Relaxed surfaces of Si2Zr2TeSb (P4mm)

Miller indices refer to the conventional cell with roughly a = 3.8 Å, c = 8.7 Å. A slab's termination, or an adsorbate's site, needn't be the most stable one. Unless it was free, the lattice is the bulk crystal's, which may come from another functional.

A (001) slab (2 Sb, 4 Si, 2 Te and 4 Zr atoms), relaxed in r2SCAN with the first 4 atoms held:
12
Lattice="3.7827 0 0 0 3.7827 0 0 0 30.2533" pbc="T T F"
Zr 0 0 12.863
Te 1.891 1.891 14.084
Sb 0 0 16.169
Zr 1.891 1.891 17.305
Sb 0 0 7.508
Zr 1.891 1.891 8.641
Si 1.891 0 10.763
Si 0 1.891 10.763
Si 1.891 0 19.416
Si 0 1.891 19.416
Zr 0 0 21.537
Te 1.891 1.891 22.855

A (111) slab (5 Sb, 10 Si, 5 Te and 10 Zr atoms), relaxed in r2SCAN with the first 12 atoms held:
30
Lattice="5.3495 0 0 2.6748 9.0724 0 0 0 27.4833" pbc="T T F"
Zr 5.35 0.437 11.956
Te 2.675 1.604 12.316
Si 4.012 7.1 12.612
Si 6.687 7.1 12.612
Sb 5.35 3.596 12.93
Zr 2.675 4.682 13.265
Zr 5.35 8.721 14.512
Te 5.35 0.815 14.872
Si 4.012 6.311 15.168
Si 6.687 6.311 15.168
Sb 2.675 2.808 15.486
Zr 5.35 3.893 15.821
Sb 5.35 5.963 7.381
Si 4.054 8.517 7.881
Si 6.645 8.517 7.881
Zr 2.675 6.296 8.287
Te 5.35 2.299 9.436
Zr 2.675 1.156 9.464
Si 4.011 7.83 10.212
Si 6.688 7.83 10.212
Sb 2.675 4.277 10.271
Zr 5.35 5.42 10.664
Zr 2.675 7.941 17.092
Si 3.999 5.57 17.483
Si 6.7 5.57 17.483
Te 2.675 0.107 17.656
Zr 2.675 3.313 18.292
Sb 5.35 3.473 19.299
Zr 5.35 6.812 19.442
Te 2.675 7.579 20.264

A (110) slab (5 Sb, 10 Si, 5 Te and 10 Zr atoms), relaxed in r2SCAN:
30
Lattice="5.3495 0 0 0 8.6692 0 0 0 28.3738" pbc="T T F"
Sb 2.584 5.586 8.3
Te 5.258 3.085 8.506
Si 2.582 8.093 8.611
Zr 2.583 2.031 9.012
Zr 5.258 6.726 8.998
Si 1.142 0.077 10.429
Si 4.024 0.077 10.429
Sb 5.258 5.421 11.444
Zr 5.258 2.223 11.519
Te 2.584 3.438 11.463
Zr 2.583 6.599 11.48
Si 1.264 0.047 12.898
Si 3.902 0.048 12.898
Zr 2.582 2.184 14.187
Te 5.257 3.421 14.187
Sb 2.582 5.451 14.187
Zr 5.257 6.6 14.187
Si 1.264 0.047 15.476
Si 3.902 0.048 15.476
Zr 5.258 2.223 16.855
Te 2.584 3.438 16.911
Sb 5.258 5.421 16.93
Zr 2.583 6.599 16.894
Si 1.142 0.077 17.944
Si 4.024 0.077 17.945
Zr 2.583 2.031 19.362
Zr 5.258 6.726 19.376
Si 2.582 8.093 19.763
Te 5.258 3.085 19.868
Sb 2.584 5.586 20.074

A (101) slab (4 Sb, 8 Si, 4 Te and 8 Zr atoms), relaxed in r2SCAN with the first 10 atoms held:
24
Lattice="3.7827 0 0 0 9.4585 0 0 0 27.9684" pbc="T T F"
Si 1.891 6.432 11.369
Zr 0 8.365 12.212
Zr 1.891 3.734 12.255
Si 0 5.675 13.102
Sb 0 1.937 13.534
Te 1.891 8.728 14.434
Si 1.891 4.919 14.836
Zr 1.891 2.221 15.722
Zr 0 6.852 15.679
Si 0 4.162 16.569
Te 1.891 2.415 7.36
Si 1.891 7.883 8.1
Zr 0 0.54 8.732
Zr 1.891 5.276 8.84
Si 0 7.242 9.607
Sb 0 3.438 9.992
Te 1.891 0.805 10.948
Sb 0 0.424 17.056
Te 1.891 7.232 17.995
Si 1.891 3.361 18.332
Zr 0 5.308 19.088
Zr 1.891 0.633 19.231
Si 0 2.704 19.818
Sb 0 8.012 20.593

A (313) slab (10 Sb, 20 Si, 10 Te and 20 Zr atoms), relaxed in r2SCAN with the first 22 atoms held:
60
Lattice="9.4585 0 0 -1.5128 11.8659 0 0 0 26.8499" pbc="T T F"
Zr 8.365 2.272 11.454
Sb 1.937 6.276 11.613
Te -0.731 8.348 11.921
Zr 3.734 0.476 12.048
Si 5.675 2.532 12.305
Si 4.919 8.465 12.305
Zr 6.852 10.521 12.559
Sb 1.937 2.659 12.718
Te 8.728 4.73 13.026
Zr 2.221 8.724 13.153
Si 4.919 4.848 13.41
Si 4.162 10.781 13.41
Zr 6.852 6.903 13.664
Sb 0.424 10.907 13.824
Te 8.728 1.113 14.131
Zr 2.221 5.107 14.258
Si 4.919 1.23 14.516
Si 4.162 7.163 14.516
Zr 6.852 3.285 14.77
Sb 0.424 7.289 14.929
Te 7.215 9.361 15.237
Zr 2.221 1.489 15.363
Te 0.852 11.296 7.349
Si 6.181 11.167 8.065
Zr 0.273 1.035 8.275
Te 0.784 7.367 8.414
Sb 4.631 2.409 8.684
Zr 3.608 11.39 8.86
Si 6.321 7.528 9.17
Zr -1.044 9.514 9.249
Si 7.1 1.325 9.273
Te 0.742 3.651 9.332
Zr 3.701 7.73 9.892
Si 5.649 9.74 10.099
Si 6.395 3.835 10.303
Zr 8.429 5.925 10.298
Sb 1.842 9.883 10.44
Te 0.838 0.11 10.821
Zr 3.731 4.07 10.975
Si 5.668 6.194 11.163
Si 6.384 0.186 11.305
Si 4.179 3.55 15.533
Si 3.411 9.484 15.632
Zr 5.316 11.561 15.809
Sb 0.356 3.662 15.995
Te 7.25 5.738 16.331
Zr 0.757 9.756 16.493
Si 2.705 11.806 16.54
Si 3.42 5.882 16.699
Zr 5.349 7.865 16.913
Zr 0.673 6.123 17.526
Si 2.74 8.114 17.592
Te 7.234 1.938 17.681
Si 3.427 2.366 17.68
Zr 5.405 4.243 17.995
Sb 1.503 0.18 18.135
Zr 0.694 2.855 18.602
Sb 7.945 7.872 18.65
Si 2.802 4.546 18.659
Sb 8.02 4.944 19.507

A (312) slab (9 Sb, 18 Si, 9 Te and 18 Zr atoms), relaxed in r2SCAN with the first 20 atoms held:
54
Lattice="10.1869 0 0 4.5684 10.5603 0 0 0 25.9325" pbc="T T F"
Te 13.327 9.8 10.959
Sb 4.175 3.576 11.514
Si 2.108 0.444 11.803
Si 9.486 5.724 11.803
Zr 10.586 8.342 11.816
Zr 5.584 8.391 11.788
Te 7.354 2.558 12.112
Sb 12.957 6.894 12.667
Zr 9.798 1.148 12.941
Zr 4.613 1.099 12.969
Si 10.89 3.762 12.956
Si 8.081 9.042 12.956
Te 5.949 5.875 13.265
Sb 11.552 10.211 13.82
Si 2.108 1.799 14.109
Zr 3.208 4.417 14.122
Zr 8.393 4.465 14.094
Si 9.486 7.079 14.109
Te 4.545 9.193 14.419
Sb 5.579 2.968 14.973
Te 11.956 10.092 7.399
Te 5.96 3.124 8.429
Zr 9.223 8.908 8.5
Zr 4.241 9.222 8.483
Si 0.848 1.084 8.586
Sb 10.914 6.647 8.643
Si 8.119 6.508 8.655
Zr 8.339 1.727 9.46
Te 4.549 6.577 9.495
Si 6.721 9.778 9.542
Zr 3.278 1.748 9.582
Si 9.46 4.453 9.74
Sb 5.65 0.28 10.305
Zr 6.897 5.036 10.577
Si 10.918 2.436 10.654
Zr 12.002 5.041 10.75
Si 8.085 7.715 10.751
Si 10.867 5.081 15.145
Zr 7.047 7.762 15.178
Zr 12.039 7.745 15.262
Si 8.08 10.361 15.276
Te 8.685 1.919 15.523
Si 9.546 8.361 16.239
Zr 0.975 0.553 16.325
Si 2.119 3.046 16.322
Zr 6.07 0.491 16.417
Te 7.294 5.4 16.925
Sb 3.417 6.123 17.058
Si 10.811 6.287 17.244
Si 3.396 1.186 17.323
Zr 9.728 3.798 17.376
Zr 4.709 3.547 17.517
Sb 13.145 10.208 17.902
Sb 7.364 2.359 18.572

A (211) slab (7 Sb, 14 Si, 7 Te and 14 Zr atoms), relaxed in r2SCAN with the first 16 atoms held:
42
Lattice="8.4583 0 0 -3.3833 8.8327 0 0 0 26.1916" pbc="T T F"
Si 7.613 1.297 11.013
Zr 5.921 3.538 11.438
Zr 0 8.06 11.417
Si 1.692 1.459 11.843
Sb 0 4.815 12.05
Te 2.538 7.023 12.481
Si 4.229 1.621 12.673
Zr 2.538 3.862 13.098
Zr 5.075 8.384 13.077
Si 6.767 1.783 13.504
Sb 5.075 5.139 13.711
Te -0.846 7.347 14.141
Si 0.846 1.945 14.334
Zr 1.692 8.708 14.738
Zr -0.846 4.186 14.758
Si 3.383 2.107 15.164
Te 4.528 5.965 7.284
Si 5.875 0.786 8.016
Sb 7.095 3.311 8.081
Zr 4.314 2.922 8.243
Zr -1.818 7.564 8.276
Si -0.074 0.881 8.757
Te 0.759 6.492 8.817
Si 2.528 1.083 9.398
Zr 3.373 7.69 9.725
Zr 0.865 3.275 9.876
Si 5.035 1.154 10.274
Sb 3.394 4.579 10.33
Te -2.522 6.657 10.797
Sb 1.642 5.56 15.377
Te 4.328 7.611 15.844
Si 5.958 2.244 15.922
Zr 1.74 0.24 16.329
Zr 4.194 4.547 16.353
Si -0.022 2.39 16.809
Si 2.634 2.613 17.523
Te 0.722 7.947 17.718
Zr 6.694 0.449 17.91
Zr 1.037 4.794 17.98
Si 5.033 2.569 18.167
Sb 6.228 4.918 18.443
Sb 3.526 6.282 18.935

A (112) slab (5 Sb, 10 Si, 5 Te and 10 Zr atoms), relaxed in r2SCAN with the first 8 atoms held:
30
Lattice="5.3495 0 0 0 10.1869 0 0 0 25.2864" pbc="T T F"
Te 2.675 0.024 10.958
Sb 0 1.798 12.053
Zr 2.675 2.765 12.649
Si 1.337 5.269 12.623
Si 4.012 5.269 12.623
Zr 2.675 7.767 12.593
Te 0 8.806 13.234
Sb 2.675 0.394 14.329
Sb 0 5.468 7.267
Te 0 1.196 8.046
Zr 2.675 0.133 8.184
Zr 2.675 5.562 8.239
Si 1.293 7.909 8.321
Si 4.056 7.909 8.321
Sb 2.675 3.068 9.574
Zr 0 4.163 10.296
Si 1.36 6.631 10.436
Si 3.989 6.631 10.436
Zr 0 9.165 10.364
Si 1.349 3.908 14.836
Si 4.001 3.908 14.836
Zr 0 1.371 14.934
Zr 0 6.372 14.897
Te 2.675 7.512 15.615
Si 1.383 2.611 16.974
Si 3.966 2.611 16.974
Zr 2.675 0.126 17.077
Zr 2.675 4.988 17.054
Sb 0 9.576 17.586
Te 0 6.131 17.88
